Relaxed structures: R-3m Y2C(0001) on P63/mmc BaAgSb(10-10)

12 cells of Y2C(0001) on 3 of BaAgSb(10-10), with [1-210] along [1-21-3]; the film is strained by +2.9% and −4.0% in the plane and +0.6% along its normal. The learned potential PET-MAD placed the film on the substrate, for up to three pairs of terminations. DFT then relaxed up to 6 Å on each side of the interface, with the rest of the substrate held and the rest of the film rigid, and the same atoms of each slab alone.

The interface (36 Ag, 36 Ba, 24 C, 36 Sb and 48 Y atoms), relaxed in r2SCAN+rVV10:
180
Lattice="4.8441 9.2083 0 -9.6881 9.2083 0 0 0 50.4" pbc="T T F"
Ag -2.42 6.901 6.975
Ag 2.424 6.901 6.975
Ag -2.42 16.109 6.975
Sb -4.842 6.899 8.037
Sb 0.002 6.899 8.037
Sb -4.842 16.107 8.037
Ba -2.421 4.609 9.526
Ba 2.423 4.609 9.526
Ba -7.262 9.203 9.524
Ba -2.418 9.203 9.524
Ba 2.426 9.203 9.524
Ba -2.421 13.817 9.526
Sb 0.003 2.301 10.776
Ag -4.843 6.907 10.839
Ag 0.001 6.907 10.839
Sb -4.841 11.509 10.776
Sb 0.003 11.509 10.776
Ag -4.843 16.116 10.839
Sb -7.266 6.906 12.239
Sb -2.422 6.906 12.239
Sb 2.422 6.906 12.239
Ag -2.417 2.301 12.26
Ag -7.261 11.51 12.26
Ag -2.417 11.51 12.26
Ba 0 0 13.643
Ba -4.844 4.604 13.643
Ba 0 4.604 13.643
Ba -4.844 9.208 13.643
Ba 0 9.208 13.643
Ba -4.844 13.812 13.643
Sb -2.422 2.302 15.042
Ag -7.266 6.906 15.042
Ag -2.422 6.906 15.042
Ag 2.422 6.906 15.042
Sb -7.266 11.51 15.042
Sb -2.422 11.51 15.042
Ag 0 2.302 16.44
Sb -4.844 6.906 16.44
Sb 0 6.906 16.44
Ag -4.844 11.51 16.44
Ag 0 11.51 16.44
Sb -4.844 16.115 16.44
Ba -2.422 4.604 17.838
Ba 2.422 4.604 17.838
Ba -7.266 9.208 17.838
Ba -2.422 9.208 17.838
Ba 2.422 9.208 17.838
Ba -2.422 13.812 17.838
Sb 0 2.302 19.237
Ag -4.844 6.906 19.237
Ag 0 6.906 19.237
Sb -4.844 11.51 19.237
Sb 0 11.51 19.237
Ag -4.844 16.115 19.237
Ag -2.422 2.302 20.635
Sb -7.266 6.906 20.635
Sb -2.422 6.906 20.635
Sb 2.422 6.906 20.635
Ag -7.266 11.51 20.635
Ag -2.422 11.51 20.635
Ba 0 0 22.033
Ba -4.844 4.604 22.033
Ba 0 4.604 22.033
Ba -4.844 9.208 22.033
Ba 0 9.208 22.033
Ba -4.844 13.812 22.033
Sb -2.422 2.302 23.432
Ag -7.266 6.906 23.432
Ag -2.422 6.906 23.432
Ag 2.422 6.906 23.432
Sb -7.266 11.51 23.432
Sb -2.422 11.51 23.432
Ag 0 2.302 24.83
Sb -4.844 6.906 24.83
Sb 0 6.906 24.83
Ag -4.844 11.51 24.83
Ag 0 11.51 24.83
Sb -4.844 16.115 24.83
Ba -2.422 4.604 26.228
Ba 2.422 4.604 26.228
Ba -7.266 9.208 26.228
Ba -2.422 9.208 26.228
Ba 2.422 9.208 26.228
Ba -2.422 13.812 26.228
Ag -4.851 6.949 27.568
Ag 0.015 6.96 27.572
Ag -4.852 16.161 27.574
Sb 0.005 2.294 27.716
Sb -0.037 11.439 27.676
Sb -4.801 11.469 27.702
Sb -7.298 6.966 28.944
Sb -2.423 6.94 28.99
Sb 2.458 6.957 29.004
Ag -7.249 11.475 29.117
Ag 2.414 11.461 29.095
Ag -2.417 11.327 29.506
Ba -4.791 4.67 30.157
Ba 0.018 4.832 30.212
Ba -4.873 13.881 30.267
Ba -4.923 8.985 30.38
Ba 0.046 8.996 30.408
Ba -4.825 18.335 30.469
Sb -7.028 11.483 32.021
Sb 2.114 11.55 31.966
Ag -3.679 11.25 32.188
Ag -1.022 11.408 32.159
Ag -0.046 2.856 32.483
Sb -2.334 14.132 32.471
Y -5.898 10.103 34.625
Y 1.318 10.066 34.626
Y 0.161 0.854 34.67
Y -1.869 3.902 34.678
Y 1.753 3.924 34.68
Y -3.949 6.998 34.698
Y -0.274 6.984 34.675
Y 3.371 7.005 34.662
Y -2.293 10.054 34.681
Y -4.282 13.082 34.676
Y -2.713 16.187 34.691
Y -0.65 13.09 34.753
C -2.058 5.984 35.929
C 1.591 5.991 35.946
C 3.223 9.009 35.94
C 0.009 2.891 36.013
C -5.639 5.975 36.034
C -4.028 8.992 36
C -0.424 8.997 35.989
C -7.684 9.051 35.959
C -6.046 12.082 36.016
C 1.247 12.058 36.017
C -4.472 15.18 35.966
C -2.414 12.078 36.067
Y -1.751 1.851 37.349
Y 1.469 8.014 37.346
Y -6.201 14.143 37.347
Y -3.768 4.935 37.367
Y -0.146 4.939 37.363
Y -5.811 8.029 37.356
Y -2.169 7.995 37.361
Y -0.538 11.043 37.382
Y -7.812 11.077 37.362
Y -4.181 11.052 37.375
Y -2.566 14.144 37.375
Y -4.595 17.215 37.352
Y -0.01 2.857 40.737
Y -5.662 5.926 40.737
Y -2.029 5.926 40.737
Y 1.604 5.926 40.737
Y -7.68 8.996 40.737
Y -4.047 8.996 40.737
Y -0.414 8.996 40.737
Y 3.219 8.996 40.737
Y -6.065 12.065 40.737
Y -2.432 12.065 40.737
Y 1.201 12.065 40.737
Y -4.451 15.135 40.737
C -1.764 1.83 42.123
C -3.783 4.899 42.123
C -0.15 4.899 42.123
C -5.801 7.969 42.123
C -2.168 7.969 42.123
C 1.465 7.969 42.123
C -7.819 11.038 42.123
C -4.186 11.038 42.123
C -0.553 11.038 42.123
C -6.205 14.108 42.123
C -2.572 14.108 42.123
C -4.59 17.177 42.123
Y 0.122 0.804 43.429
Y -1.896 3.874 43.429
Y 1.737 3.874 43.429
Y -3.914 6.943 43.429
Y -0.281 6.943 43.429
Y 3.352 6.943 43.429
Y -5.933 10.013 43.429
Y -2.3 10.013 43.429
Y 1.333 10.013 43.429
Y -4.318 13.082 43.429
Y -0.685 13.082 43.429
Y -2.704 16.152 43.429

The strained slab of R-3m Y2C(0001) alone (24 C and 48 Y atoms), relaxed in r2SCAN+rVV10:
72
Lattice="4.8441 9.2083 0 -9.6881 9.2083 0 0 0 22.4" pbc="T T F"
Y 0.149 0.845 6.87
Y -1.869 3.914 6.87
Y 1.764 3.914 6.87
Y -3.887 6.983 6.87
Y -0.255 6.983 6.87
Y 3.378 6.983 6.87
Y -5.906 10.053 6.87
Y -2.273 10.053 6.87
Y 1.36 10.053 6.87
Y -4.291 13.122 6.869
Y -0.658 13.122 6.87
Y -2.676 16.192 6.869
C -0.003 2.893 8.102
C -5.655 5.962 8.102
C -2.022 5.962 8.102
C 1.611 5.962 8.102
C -7.673 9.031 8.102
C -4.04 9.031 8.102
C -0.407 9.031 8.102
C 3.226 9.031 8.102
C -6.058 12.101 8.102
C -2.425 12.101 8.102
C 1.208 12.101 8.102
C -4.444 15.17 8.102
Y -1.738 1.86 9.547
Y -3.756 4.93 9.547
Y -0.123 4.93 9.547
Y -5.775 7.999 9.547
Y -2.142 7.999 9.547
Y 1.491 7.999 9.547
Y -7.793 11.069 9.547
Y -4.16 11.069 9.547
Y -0.527 11.069 9.547
Y -6.178 14.138 9.547
Y -2.545 14.138 9.547
Y -4.564 17.208 9.547
Y 0.038 2.841 12.89
Y -5.613 5.91 12.89
Y -1.98 5.91 12.89
Y 1.653 5.91 12.89
Y -7.632 8.98 12.89
Y -3.999 8.98 12.89
Y -0.366 8.98 12.89
Y 3.267 8.98 12.89
Y -6.017 12.049 12.89
Y -2.384 12.049 12.89
Y 1.249 12.049 12.89
Y -4.402 15.119 12.89
C -1.716 1.814 14.276
C -3.734 4.883 14.276
C -0.101 4.883 14.276
C -5.753 7.953 14.276
C -2.119 7.953 14.276
C 1.514 7.953 14.276
C -7.771 11.022 14.276
C -4.138 11.022 14.276
C -0.505 11.022 14.276
C -6.156 14.092 14.276
C -2.523 14.092 14.276
C -4.542 17.161 14.276
Y 0.171 0.788 15.581
Y -1.848 3.858 15.581
Y 1.785 3.858 15.581
Y -3.866 6.927 15.581
Y -0.233 6.927 15.581
Y 3.4 6.927 15.581
Y -5.884 9.997 15.581
Y -2.251 9.997 15.581
Y 1.382 9.997 15.581
Y -4.27 13.066 15.581
Y -0.637 13.066 15.581
Y -2.655 16.136 15.581
